Relaxed point defects in Zn3TeS2 (I-4m2)

Each is one defect in a periodic cell, named by the atoms that it adds and removes. Nearby atoms may have rearranged, and its site needn't be the most stable one. Unless it was free, the lattice is the bulk crystal's, which may come from another functional.

Zn in place of one S atom (S17Te9Zn28, charge -4), loosely relaxed in r2SCAN+rVV10:
54
Lattice="-5.9753 -5.9753 -8.3348 -5.9753 5.9753 -8.3348 5.9753 -5.9753 -8.3348" pbc="T T T"
Te -4.026 -5.826 -21.027
Zn -5.991 -5.929 -19.381
Zn -5.993 -2.046 -19.385
Zn -2.234 -6.021 -19.187
Zn -2.24 -1.941 -19.193
S -6.017 -3.987 -18.007
S -2.095 -3.982 -17.957
S -2.239 -7.869 -17.926
Zn -0.991 -9.956 -17.81
Zn -4.049 -3.989 -16.662
Zn -0.078 -3.977 -16.677
Zn -7.853 -0.045 -16.724
S 0.001 -5.957 -15.524
S -0.001 -2.002 -15.518
Zn -0.401 -9.933 -15.449
S -4.096 -5.971 -15.384
S -7.966 -1.997 -15.389
S -4.099 -2.008 -15.386
Zn -1.982 -6.065 -14.255
Zn -1.987 -1.917 -14.252
Zn -6.015 -5.886 -14.007
Zn -6.018 -2.077 -14.013
Te 1.946 -8.121 -12.699
Te -1.933 -3.992 -12.68
Te -2.099 -8.042 -12.596
Te -2.094 0.063 -12.596
Te 2.237 -3.985 -12.465
Te -6.09 -0.027 -12.408
Te -6.092 -3.979 -12.272
Zn -3.886 -3.984 -10.953
Zn 0.11 -3.986 -11.045
Zn -3.988 0.02 -10.89
Zn -3.987 3.975 -10.886
S -0.034 -6.023 -9.782
S -0.03 -1.954 -9.778
S -3.762 -6.004 -9.719
S -3.745 -1.959 -9.728
S 3.741 -6.078 -9.584
S -3.99 1.994 -9.605
Zn 1.854 -5.991 -8.392
Zn 1.856 -1.989 -8.386
Zn -1.871 -1.938 -8.385
Zn -1.994 1.994 -8.318
Zn -5.488 -5.81 -8.118
Zn -5.468 -2.133 -8.137
S -1.937 -3.981 -7.2
S 1.586 -3.992 -7.134
S -1.988 0.01 -7.051
Zn -4.169 -3.99 -6.461
Zn 3.616 -3.993 -6.045
Zn -0.197 -3.982 -5.672
Zn -4.112 0.059 -5.735
Zn -4.111 3.924 -5.735
Te -0.114 -1.964 -4.073

Zn in place of one S atom (S17Te9Zn28, charge -1, atomic moments summing to 0.6 μB), loosely relaxed in r2SCAN+rVV10:
54
Lattice="-5.9753 -5.9753 -8.3348 -5.9753 5.9753 -8.3348 5.9753 -5.9753 -8.3348" pbc="T T T"
Te -3.949 -6.081 -20.843
Zn -5.958 -2.058 -19.372
Zn -2.003 -5.957 -19.186
Zn -2.115 -1.896 -19.229
S -2.051 -7.931 -17.951
S -5.998 -3.98 -17.993
S -2.03 -3.936 -17.977
Zn -7.874 -0.092 -16.792
Zn -4.012 -3.951 -16.698
Zn -0.184 -7.821 -16.452
Zn -11.449 -0.016 -16.172
S -4.036 -5.936 -15.434
S -0.058 -5.801 -15.369
S -7.949 -2.023 -15.426
S -3.996 -1.974 -15.425
Zn -0.159 -9.854 -15.287
S 0.043 -2.109 -15.341
Zn -2.055 -5.867 -14.119
Zn -5.969 -1.998 -14.126
Zn -1.987 -1.892 -14.135
Te 1.961 -8.26 -12.731
Te -2.039 0.169 -12.604
Te -2.091 -7.889 -12.522
Te 2.045 -4.137 -12.456
Te -6.001 -3.979 -12.464
Te -2.042 -3.873 -12.475
Te -5.985 0.01 -12.503
Zn -0.042 0.04 -10.972
Zn -0.001 -3.992 -10.901
Zn -3.959 -0.041 -10.88
Zn -4.04 3.984 -10.872
Zn -4.018 -3.945 -10.792
Zn 3.996 -4.04 -10.741
S 0.056 -6.059 -9.733
S -0.062 -1.947 -9.703
S -3.932 -6.004 -9.625
S -4.073 -1.956 -9.552
S -4 1.985 -9.64
S 4.064 -5.997 -9.487
Zn 2.01 -5.977 -8.402
Zn -2.037 -1.972 -8.402
Zn 1.912 -1.919 -8.419
Zn -6.002 2.031 -8.396
Zn -2.011 1.98 -8.367
S -1.901 -4.042 -7.244
S 1.757 -3.94 -7.206
S -2.019 -0.005 -7.099
Zn -3.925 -4.402 -6.197
Zn 3.679 -3.777 -5.983
Zn -0.09 -3.966 -5.783
Zn -4.032 -0.129 -5.793
Zn -0.038 0.028 -5.803
Zn -3.936 3.824 -5.735
Te -0.071 -1.965 -4.161

Zn in place of one S atom (S17Te9Zn28, charge -3, atomic moments summing to 0.6 μB), loosely relaxed in r2SCAN+rVV10:
54
Lattice="-5.9753 -5.9753 -8.3348 -5.9753 5.9753 -8.3348 5.9753 -5.9753 -8.3348" pbc="T T T"
Te -3.99 -6.076 -20.897
Zn -5.98 -2.048 -19.374
Zn -2.241 -1.999 -19.308
Zn -2.083 -5.945 -19.203
S -2.212 -7.884 -18.02
S -6.015 -3.986 -17.997
S -2.083 -3.966 -17.966
Zn -0.933 -10.203 -17.88
Zn -4.048 -3.945 -16.662
Zn -0.062 -3.909 -16.722
Zn -7.839 -0.088 -16.727
Zn -0.309 -7.806 -16.636
Zn -11.387 0.09 -16.463
Zn -0.105 -9.854 -15.575
S 0.035 -1.981 -15.472
S -4.097 -5.931 -15.396
S -0.096 -5.827 -15.446
S -7.965 -2.035 -15.385
S -4.084 -1.986 -15.366
Zn -2.126 -9.694 -14.43
Zn -1.98 -1.818 -14.227
Zn -2.066 -5.85 -14.148
Zn -6.042 -5.895 -14.044
Zn -6.018 -2.08 -14.01
Te 1.901 -8.243 -12.77
Te -2.033 0.227 -12.654
Te -2.1 -7.882 -12.565
Te -1.999 -3.815 -12.571
Te -5.997 0.001 -12.462
Te 2.171 -4.143 -12.445
Te -6.083 -4.001 -12.293
Zn 0.076 -3.984 -11.015
Zn -0.05 0.027 -10.998
Zn -3.913 -0.031 -10.905
Zn -4.02 3.947 -10.897
Zn -3.966 -3.916 -10.846
S -0.007 -6.034 -9.763
S -3.737 -6.028 -9.735
S -0.09 -1.96 -9.721
S 3.739 -6.19 -9.604
S -3.986 -1.924 -9.584
S -3.996 1.981 -9.624
Zn 1.87 -5.989 -8.385
Zn -2.01 -1.994 -8.371
Zn 1.863 -1.916 -8.412
Zn -2.007 1.971 -8.328
S -1.907 -4.045 -7.168
S 1.782 -3.94 -7.172
S -2.02 -0.016 -7.071
Zn -4.046 -4.364 -6.195
Zn -0.058 -3.979 -5.764
Zn -4.112 -0.058 -5.777
Zn -4.048 3.761 -5.734
Te -0.094 -1.983 -4.131

Zn in place of one Te atom (S18Te8Zn28, charge -2), loosely relaxed in r2SCAN+rVV10:
54
Lattice="-5.9753 -5.9753 -8.3348 -5.9753 5.9753 -8.3348 5.9753 -5.9753 -8.3348" pbc="T T T"
Te -3.966 -5.994 -20.822
Zn -1.899 -6.006 -19.226
Zn -5.976 -1.987 -19.201
Zn -1.895 -1.965 -19.228
S -1.935 -3.986 -17.994
S -1.934 -7.953 -17.891
S -5.975 -3.986 -17.949
Zn -3.93 -3.986 -16.713
Zn 0 -3.989 -16.654
Zn 0.001 -7.89 -16.571
Zn -0.004 -0.088 -16.567
S -3.946 -5.997 -15.511
S -8.006 -1.981 -15.516
S -3.954 -1.977 -15.508
S 0 -9.964 -15.378
S 0.004 -5.913 -15.293
S -0.002 -2.068 -15.29
Zn -5.964 -5.708 -14.208
Zn -5.989 -2.27 -14.211
Zn -2.064 -5.912 -14.103
Zn -9.884 -2.059 -14.102
Zn -2.072 -2.058 -14.102
Zn -5.974 -3.988 -12.722
Te -5.978 -0.123 -12.613
Te -2.016 -7.96 -12.49
Te 2.015 -7.961 -12.491
Te -2.01 -0.015 -12.489
Te -2.303 -3.986 -12.38
Te 2.301 -3.984 -12.375
Zn -0.002 -3.987 -11.014
Zn -4.078 -0.036 -10.895
Zn 0 -0.009 -10.864
Zn -4.076 4.004 -10.889
Zn -7.288 -3.979 -10.713
Zn -4.666 -3.997 -10.709
S -4.04 1.981 -9.658
S -4.045 -6.002 -9.554
S 4.041 -5.996 -9.559
S 0.001 -5.948 -9.64
S -4.04 -1.982 -9.558
S 0.002 -2.028 -9.642
Zn -2.013 -5.95 -8.367
Zn 2.014 -5.949 -8.365
Zn -2.012 -2.029 -8.366
Zn 2.013 -2.026 -8.365
Zn -2.045 1.982 -8.38
S -2.021 -0.027 -7.173
S -1.987 -3.991 -7.074
S 1.988 -3.987 -7.075
Zn -3.968 -3.991 -5.786
Zn 3.969 -3.987 -5.786
Zn -3.904 0.064 -5.767
Zn 0.001 -3.984 -5.672
Te 0.004 -1.878 -4.275

One interstitial Zn atom (S50Te25Zn76, charge +2), relaxed in r2SCAN+rVV10:
151
Lattice="-9.9588 -9.9588 -8.3348 -9.9588 9.9588 -8.3348 9.9588 -9.9588 -8.3348" pbc="T T T"
Zn -7.93 -11.951 -22.454
Zn -7.97 -7.96 -22.472
Zn -11.965 -7.931 -22.539
Te -7.99 -9.954 -20.835
Te -11.945 -5.99 -20.846
Te -7.962 -5.971 -20.842
Zn -5.981 -9.96 -19.201
Zn -9.95 -5.976 -19.205
Zn -5.972 -5.978 -19.206
Zn -13.942 -5.931 -19.219
Zn -9.927 -9.972 -19.143
S -1.987 -15.935 -17.939
S -5.976 -11.951 -17.934
S -1.991 -11.951 -17.934
S -9.962 -7.968 -17.929
S -5.98 -7.967 -17.938
S -1.987 -7.967 -17.939
S -13.942 -3.974 -17.926
S -9.967 -3.987 -17.943
S -5.978 -3.98 -17.937
S -1.989 -3.98 -17.937
Zn -3.983 -15.908 -16.702
Zn -7.942 -11.951 -16.65
Zn -3.984 -11.951 -16.674
Zn -0.025 -11.951 -16.65
Zn -7.961 -7.972 -16.674
Zn -3.984 -7.994 -16.702
Zn -11.95 -3.981 -16.67
Zn -7.978 -4.005 -16.706
Zn -3.984 -4.006 -16.715
Zn -15.935 -0.003 -16.67
Zn -11.95 -0.003 -16.67
Zn -11.919 -7.952 -16.631
S -8.026 -1.992 -15.452
S 0.058 -1.992 -15.452
S -0.002 -17.931 -15.416
S -3.984 -13.944 -15.413
S 0.001 -13.947 -15.411
S -7.968 -9.955 -15.411
S -3.984 -9.958 -15.413
S 0.001 -9.955 -15.411
S -11.946 -5.964 -15.398
S -7.965 -5.971 -15.416
S -3.984 -5.98 -15.445
S -0.002 -5.971 -15.416
S -15.928 -1.992 -15.411
S -11.957 -1.992 -15.411
S -3.984 -1.992 -15.405
Zn -6.084 -1.992 -14.258
Zn -1.884 -1.993 -14.259
Zn -5.961 -6.012 -14.204
Zn -2.006 -6.013 -14.204
Zn -5.961 2.028 -14.204
Zn -1.993 -13.945 -14.147
Zn 1.988 -13.938 -14.142
Zn -5.975 -9.958 -14.147
Zn -1.992 -9.959 -14.147
Zn 1.988 -9.965 -14.142
Zn -13.942 -5.972 -14.133
Zn -9.956 -5.983 -14.138
Zn 1.989 -5.983 -14.138
Zn -13.943 -1.992 -14.136
Zn -9.996 -1.992 -14.119
Zn -13.942 1.987 -14.133
Zn -9.956 1.998 -14.137
Te -5.971 -11.95 -12.51
Te -1.996 -11.951 -12.51
Te 1.992 -11.952 -12.507
Te -9.963 -7.973 -12.507
Te -5.98 -7.954 -12.511
Te -1.987 -7.955 -12.511
Te 1.997 -7.973 -12.507
Te -13.942 -3.983 -12.499
Te -9.934 -3.99 -12.5
Te -5.983 -3.991 -12.504
Te -1.983 -3.992 -12.503
Te 1.968 -3.99 -12.5
Te -13.942 -0.002 -12.5
Te -9.935 0.005 -12.5
Te -5.982 0.007 -12.504
Te -1.985 0.007 -12.504
Te -13.942 3.982 -12.506
Te -9.963 3.988 -12.507
Te -5.98 3.97 -12.511
Zn -3.984 -1.992 -12.443
Zn -7.963 -11.951 -10.875
Zn -3.983 -11.951 -10.869
Zn -0.004 -11.951 -10.875
Zn 3.983 -11.951 -10.878
Zn -7.975 -7.967 -10.871
Zn -3.983 -8.011 -10.883
Zn 0.009 -7.967 -10.871
Zn 3.987 -7.964 -10.871
Zn -11.943 -3.982 -10.867
Zn 3.977 -3.982 -10.867
Zn -11.944 -0.002 -10.867
Zn -11.954 3.98 -10.871
Zn -7.975 3.983 -10.871
Zn -7.998 -3.97 -10.808
Zn 0.032 -3.97 -10.808
Zn -7.998 -0.014 -10.808
Zn -3.983 -4.126 -10.748
Zn -3.983 0.142 -10.748
S -7.958 -9.955 -9.608
S -3.984 -9.968 -9.591
S -0.009 -9.955 -9.608
S 3.981 -9.963 -9.602
S 7.97 -9.963 -9.602
S -7.964 -5.975 -9.594
S -0.003 -5.975 -9.594
S 3.979 -5.976 -9.604
S -7.971 -1.992 -9.57
S -3.983 -1.992 -9.621
S 0.004 -1.992 -9.57
S -7.964 1.99 -9.594
S -7.958 5.971 -9.608
S -3.983 -6.049 -9.537
S -3.983 2.065 -9.538
Zn -9.948 -9.937 -8.371
Zn 1.98 -9.937 -8.371
Zn 5.975 -9.937 -8.38
Zn -9.948 5.953 -8.372
Zn -9.965 -5.971 -8.339
Zn -6.006 -5.991 -8.297
Zn -1.961 -5.991 -8.296
Zn 1.998 -5.971 -8.339
Zn -6 -1.992 -8.3
Zn -1.967 -1.992 -8.3
Zn -9.965 1.987 -8.339
Zn -6.006 2.006 -8.297
Zn -5.976 5.977 -8.335
S -5.98 -7.979 -7.063
S -1.987 -7.979 -7.063
S 1.993 -7.972 -7.082
S 5.975 -7.963 -7.109
S -5.971 -3.985 -7.075
S -1.997 -3.984 -7.076
S 1.991 -3.988 -7.076
S -5.971 0 -7.075
S -1.996 0 -7.075
S -5.98 3.995 -7.063
Zn -3.984 -3.986 -5.799
Zn 0.004 -3.979 -5.807
Zn 3.984 -3.985 -5.812
Zn -3.984 0.001 -5.799
Zn 0.004 -0.006 -5.807
Te -3.984 -1.992 -4.173
Te 0 -1.993 -4.172
Te -3.983 1.992 -4.171
Zn -1.992 -1.992 -2.543
Zn -1.995 1.995 -2.536

One Te vacancy (S50Te24Zn75, charge -2), relaxed in r2SCAN+rVV10:
149
Lattice="-9.9588 -9.9588 -8.3348 -9.9588 9.9588 -8.3348 9.9588 -9.9588 -8.3348" pbc="T T T"
Zn -11.947 -7.967 -22.497
Zn -7.97 -7.968 -22.497
Te -7.966 -9.961 -20.848
Te -11.951 -5.974 -20.848
Te -7.966 -5.974 -20.848
Zn -5.942 -13.95 -19.196
Zn -5.961 -9.971 -19.221
Zn -9.958 -5.977 -19.197
Zn -5.961 -5.964 -19.221
S -1.974 -11.956 -17.961
S -5.938 -7.967 -17.98
S -1.977 -7.968 -17.962
S -1.974 -3.979 -17.961
S -1.968 -15.909 -17.92
S -5.96 -11.953 -17.942
S -9.958 -7.967 -17.943
S -13.957 -3.982 -17.942
S -9.959 -3.983 -17.932
S -5.96 -3.982 -17.942
Zn -3.94 -15.927 -16.693
Zn 0 -15.895 -16.666
Zn -7.959 -11.909 -16.658
Zn -3.968 -11.94 -16.682
Zn -7.923 -7.967 -16.689
Zn -3.973 -7.968 -16.688
Zn -11.958 -4.026 -16.658
Zn -7.959 -4.026 -16.658
Zn -3.968 -3.994 -16.682
S 0 -17.926 -15.416
S -3.985 -13.927 -15.414
S 0 -13.904 -15.382
S -7.939 -9.936 -15.436
S -3.986 -9.943 -15.403
S 0 -9.945 -15.404
S -11.978 -5.999 -15.436
S -7.939 -5.999 -15.435
S -3.986 -5.992 -15.403
S 0 -5.99 -15.404
S -15.933 -2.008 -15.414
S -11.942 -2.013 -15.422
S -7.975 -2.013 -15.423
S -3.985 -2.008 -15.414
S 0 -2.03 -15.383
Zn -5.982 -13.908 -14.156
Zn -13.936 -2.027 -14.156
Zn -5.982 -2.027 -14.156
Zn -13.947 1.991 -14.161
Zn -5.971 1.991 -14.161
Zn -1.999 -13.924 -14.139
Zn 1.999 -13.924 -14.139
Zn -6.009 -9.892 -14.126
Zn -1.998 -9.941 -14.137
Zn 1.999 -9.941 -14.137
Zn -9.96 -9.175 -14.094
Zn -9.959 -6.762 -14.092
Zn -6.008 -6.043 -14.126
Zn -1.999 -5.994 -14.138
Zn 1.999 -5.994 -14.138
Zn -9.958 -2.223 -14.105
Zn -1.999 -2.011 -14.139
Zn 1.999 -2.011 -14.139
Zn -9.958 1.991 -14.132
Te -9.958 -4.378 -12.617
Te -9.958 -0.097 -12.563
Te -9.959 4.079 -12.562
Te -5.994 -11.932 -12.509
Te -2.005 -11.937 -12.49
Te 2.005 -11.937 -12.49
Te -2.087 -7.967 -12.464
Te 2.087 -7.967 -12.464
Te -13.923 -4.002 -12.509
Te -5.994 -4.002 -12.509
Te -2.004 -3.999 -12.491
Te 2.006 -3.999 -12.491
Te -13.932 -0.015 -12.534
Te -5.985 -0.014 -12.534
Te -1.992 -0.002 -12.513
Te -13.932 3.997 -12.535
Te -5.985 3.997 -12.535
Te -6.365 -7.968 -12.41
Zn 0 -11.957 -10.864
Zn -4.016 -11.944 -10.861
Zn 4.016 -11.944 -10.861
Zn -11.167 -7.965 -10.941
Zn -8.751 -7.962 -10.945
Zn -4.21 -7.967 -10.919
Zn 0 -7.968 -10.896
Zn 4.211 -7.967 -10.919
Zn -11.878 -4.022 -10.897
Zn -8.038 -4.023 -10.897
Zn -4.016 -3.991 -10.861
Zn 0.001 -3.978 -10.864
Zn -11.935 -0.01 -10.892
Zn -7.982 -0.01 -10.892
Zn -3.997 -0.012 -10.886
Zn 0 0.001 -10.862
Zn -11.935 3.993 -10.892
Zn -7.982 3.993 -10.892
Zn -3.997 3.994 -10.886
S -7.99 -9.983 -9.587
S 0 -9.956 -9.605
S 7.991 -9.983 -9.587
S -4.008 -9.949 -9.599
S 4.008 -9.949 -9.6
S -4.007 -5.985 -9.6
S 0 -5.978 -9.606
S 4.008 -5.986 -9.6
S -7.991 -5.95 -9.584
S -7.984 -1.998 -9.627
S -3.998 -1.994 -9.607
S 0 -1.993 -9.597
S -7.981 1.991 -9.627
S -4.02 1.991 -9.646
S -7.984 5.981 -9.627
Zn -6.019 -9.967 -8.358
Zn 6.019 -9.967 -8.358
Zn -6.018 -5.968 -8.358
Zn -5.985 1.991 -8.353
Zn -2.035 1.992 -8.355
Zn -1.999 -9.967 -8.347
Zn 2 -9.966 -8.347
Zn -1.999 -5.969 -8.347
Zn 2 -5.969 -8.348
Zn -9.958 -1.984 -8.342
Zn -5.99 -1.982 -8.347
Zn -1.999 -1.951 -8.323
Zn -9.958 1.992 -8.348
Zn -9.958 5.967 -8.342
Zn -5.99 5.964 -8.347
Zn -9.958 9.92 -8.334
S -5.975 -7.967 -7.088
S -1.989 -7.968 -7.089
S 1.99 -7.967 -7.089
S 5.975 -7.967 -7.088
S -5.974 -3.968 -7.079
S -1.984 -3.963 -7.087
S 1.984 -3.964 -7.088
S -5.972 0.016 -7.068
S -2.019 0.023 -7.102
S -5.972 3.967 -7.068
Zn -3.977 -3.949 -5.821
Zn 0 -3.755 -5.769
Zn -3.949 0.067 -5.791
Zn -3.949 3.915 -5.79
Te 0 -1.599 -4.282
Te -3.964 -1.973 -4.174
Te -3.593 1.991 -4.074
Zn -1.92 -1.953 -2.562
Zn 1.92 -1.952 -2.562
